Relaxed point defects in MnGa2Co5 (P4/mmm)

Each is one defect in a periodic cell, named by the atoms that it adds and removes. Nearby atoms may have rearranged, and its site needn't be the most stable one. Unless it was free, the lattice is the bulk crystal's, which may come from another functional.

One Mn vacancy (Co40Ga16Mn7, net moment 81.2 μB), relaxed in r2SCAN:
63
Lattice="0 8.0334 -5.7293 8.0334 0 -5.7293 0 -8.0334 -5.7293" pbc="T T T"
Ga 7.921 -0.001 -14.385
Co 6.022 -0.001 -12.921
Mn 8.032 -4.008 -11.472
Ga 6.031 -2.012 -11.468
Mn 4.011 -0.001 -11.464
Ga 6.031 2.009 -11.468
Mn 8.032 4.006 -11.472
Co 3.991 -5.993 -9.97
Co 2.007 -4.024 -9.986
Co 6.027 -4.024 -9.994
Co 0.016 -1.987 -10.026
Co 4.023 -2.005 -9.984
Co 1.951 -0.001 -10.018
Co 6.024 -0.001 -9.991
Co 0.016 1.985 -10.026
Co 4.023 2.003 -9.984
Co 2.007 4.021 -9.986
Co 6.027 4.022 -9.994
Co 3.991 5.991 -9.97
Co 6.022 -6.047 -8.624
Ga 4.018 -4.003 -8.591
Co 2.012 -2.002 -8.599
Co 6.029 -2.019 -8.602
Ga 4.017 -0.001 -8.604
Co 2.012 1.999 -8.599
Co 6.029 2.017 -8.602
Ga 4.018 4.001 -8.591
Co 6.022 6.045 -8.624
Co 4.023 -6.04 -7.23
Co 2.007 -4.01 -7.218
Co 6.03 -4.018 -7.216
Co 0 -1.998 -7.235
Co 4.029 -1.998 -7.202
Co 8.017 -1.969 -7.169
Co 1.988 -0.001 -7.24
Co 6.081 -0.001 -7.215
Co 0 1.995 -7.235
Co 4.029 1.996 -7.202
Co 8.017 1.967 -7.169
Co 2.007 4.007 -7.218
Co 6.03 4.016 -7.216
Co 4.023 6.038 -7.23
Ga 2.042 -5.997 -5.74
Mn 4.02 -4.024 -5.742
Ga 2.004 -2.004 -5.738
Ga 6 -1.968 -5.683
Mn 0.01 -0.001 -5.739
Mn 4.045 -0.001 -5.714
Co 7.995 -0.001 -5.715
Ga 2.004 2.002 -5.738
Ga 6 1.965 -5.683
Mn 4.02 4.022 -5.742
Ga 2.042 5.994 -5.74
Co 0.003 -2.012 -4.256
Co 0.003 2.01 -4.256
Co 2.04 -0.001 -4.243
Ga 0 -4.015 -2.87
Co 1.998 -2.004 -2.853
Ga 0.013 -0.001 -2.912
Ga 4.112 -0.001 -2.933
Co 1.998 2.001 -2.853
Ga 0 4.013 -2.87
Co 1.977 -0.001 -1.452

One Co vacancy (Co39Ga16Mn8, net moment 81 μB), relaxed in r2SCAN:
63
Lattice="0 8.0334 -5.7293 8.0334 0 -5.7293 0 -8.0334 -5.7293" pbc="T T T"
Co 5.994 -0.017 -15.701
Co 6.028 -2.014 -14.316
Co 6.038 0 -12.953
Ga 6.026 -2.008 -11.462
Mn 4.024 0.002 -11.467
Ga 6.021 2.008 -11.462
Ga 6.086 -6.025 -11.413
Ga 1.947 2.008 -11.413
Co 4.034 -6.025 -9.994
Co 2.006 -4.013 -9.986
Co 5.994 -4 -9.972
Co 0 -1.977 -9.972
Co 4.017 -2.008 -9.986
Co 2.04 -0.017 -9.972
Co 6.027 -0.003 -9.986
Co 4 2.008 -9.994
Co 2.04 4.034 -9.972
Co 6.027 4.02 -9.986
Co 4.017 6.025 -9.986
Ga 0 0.108 -8.664
Ga 0 3.908 -8.664
Co 6.046 -6.025 -8.616
Ga 4.003 -4.016 -8.588
Co 2.006 -2.014 -8.586
Co 6.028 -2.002 -8.586
Ga 4.03 -0.001 -8.588
Co 1.987 2.008 -8.616
Co 6.013 2.008 -8.606
Ga 4.03 4.018 -8.588
Co 2.006 6.031 -8.586
Co 4.016 -6.025 -7.207
Co 1.999 -4.038 -7.193
Co 6.038 -4.016 -7.223
Co 0 -1.987 -7.225
Co 4.017 -2.008 -7.206
Co 1.995 0 -7.223
Co 6.034 0.021 -7.193
Co 0 2.008 -7.183
Co 4.018 2.008 -7.207
Co 1.995 4.017 -7.223
Co 6.034 3.996 -7.193
Co 4.017 6.025 -7.206
Mn 0 -8.001 -5.713
Mn 0 -4.049 -5.713
Mn 4.024 -4.018 -5.738
Ga 2.007 -2.008 -5.733
Ga 6.026 -2.009 -5.733
Mn 0 -0.009 -5.731
Mn 4.009 0.002 -5.738
Ga 2.012 2.008 -5.732
Mn 0 4.026 -5.731
Mn 4.009 4.015 -5.738
Ga 2.007 6.025 -5.733
Co 2.006 -0.003 -4.256
Co 0 2.008 -4.26
Co 0 -2.039 -4.242
Ga 0 -0.011 -2.877
Ga 4.003 -0.001 -2.859
Co 2.02 2.008 -2.877
Ga 0 4.028 -2.877
Co 0 -2.03 -1.495
Co 1.999 0.021 -1.464
Co 0 2.008 -1.528

One Ga vacancy (Co40Ga15Mn8, net moment 84.6 μB), relaxed in r2SCAN:
63
Lattice="0 8.0334 -5.7293 8.0334 0 -5.7293 0 -8.0334 -5.7293" pbc="T T T"
Co 6.069 -0.007 -15.68
Co 6.047 -2.029 -14.282
Co 6.062 0.002 -12.974
Ga 2.011 -2.015 -11.454
Ga 6.086 -2.018 -11.491
Mn 4.017 -0.006 -11.452
Ga 2.008 2.001 -11.459
Ga 6.022 6.019 -11.454
Mn 4.009 -4.02 -11.445
Ga 6.026 2 -11.443
Mn 4.024 4.014 -11.445
Co 4.021 -6.032 -9.976
Co 1.995 -4.017 -9.96
Co 6.041 -4.019 -9.988
Co 4.008 -2.008 -9.975
Co 1.964 -0.007 -9.951
Co 6.03 -0.029 -9.986
Co 4.011 2.001 -9.976
Co 1.992 4.015 -9.988
Co 6.038 4.017 -9.96
Co 4.025 6.026 -9.975
Co 0 -1.953 -9.945
Co 0 1.941 -9.939
Co 6.016 -6.023 -8.592
Ga 4.032 -4.019 -8.598
Co 1.986 -2.029 -8.553
Co 6.01 -2.018 -8.58
Co 0 -0.052 -8.565
Ga 4.019 -0.005 -8.594
Co 2.017 2.01 -8.592
Co 6.027 1.996 -8.599
Ga 0 3.994 -8.576
Ga 4.001 4.014 -8.598
Co 2.022 6.016 -8.58
Ga 4.014 8.028 -8.594
Ga 0 -3.918 -8.521
Co 4.022 -6.029 -7.2
Co 2.043 -4.04 -7.213
Co 6.029 -4.032 -7.196
Co 3.994 -2.012 -7.19
Co 1.971 0.002 -7.245
Co 6.021 -0.005 -7.203
Co 0 1.946 -7.22
Co 4.011 2.005 -7.2
Co 2.004 4.002 -7.196
Co 5.99 3.994 -7.213
Co 4.039 6.021 -7.19
Mn 0 -3.974 -5.753
Ga 1.947 -2.018 -5.762
Mn 0 -0.06 -5.736
Mn 4.016 -0.006 -5.723
Ga 2.007 2 -5.714
Ga 6.025 2.001 -5.73
Mn 0 4.009 -5.716
Co 2.003 -0.029 -4.257
Co 0 -2.021 -4.19
Co 0 2.023 -4.231
Co 2.006 1.996 -2.869
Ga 0 0.005 -2.85
Co 0 -2.018 -1.467
Co 2.012 -0.005 -1.474
Co 0 2.034 -1.481
Mn 0 -0.002 -0.013
